CrAuF6 (R-3)

The starting structure is a guess, made by putting other elements into a structure that a learned potential had relaxed, and scaling its cell.

We optimised the atoms and lattice with plane-wave PBEsol in GPAW, keeping the symmetry. For comparison we relaxed it with OFR2 (VASP).

Computing times, on virtual CPUs of a shared Intel Xeon server
Method | k-points | One run
PBEsol (GPAW) | 6×6×6 | 92 s on 6 CPUs
r2SCAN (VASP) | 6×6×6 | not given
OFR2 (VASP) | 6×6×6 | not given
r2SCAN0 (VASP) | 3×3×3 | not given
HSE06 (VASP) | 3×3×3 | not given
One run is the wall time to compute the 8-atom cell from scratch, at fixed geometry with those k-points, plus any analysis of its bands, orbitals and charges, which differs between methods. Semilocal runs correct the energies, forces and stresses of r2SCAN0 (VASP) for a coarse k-mesh, and a single run's time leaves them out.

OFR2 is an orbital-free form of r2SCAN, made for metals, which takes the density's Laplacian in place of the kinetic energy density. OFR2 typically makes a semiconductor's gap 1.0 eV too narrow. The spins were started parallel.

Method | Band gap (eV) | Formation energy (eV/atom) | Spin moment per atom (μB) | Volume per atom (Å³)
PBEsol | 0.00 | −1.772 | 0.12 | 12.92
OFR2 | 0.25 | −1.811 | 0.13 | 12.29

It has no band gap in PBEsol.

In PBEsol an antiparallel order lies 15 meV per Cr atom lower.

The crystal is trigonal (R-3). Its primitive cell in extended XYZ format, in Å:
8
Lattice="2.509 1.4486 4.739 -2.509 1.4486 4.739 0 -2.8972 4.739" pbc="T T T"
F -0.812 1.65 8.426
F 0.812 -1.65 5.791
F 1.835 -0.122 8.426
F -1.835 0.122 5.791
F -1.023 -1.529 8.426
F 1.023 1.529 5.791
Cr 0 0 0
Au 0 0 7.108

Cr has 6 F at 1.82 Å; Au has 6 F at 2.26 Å.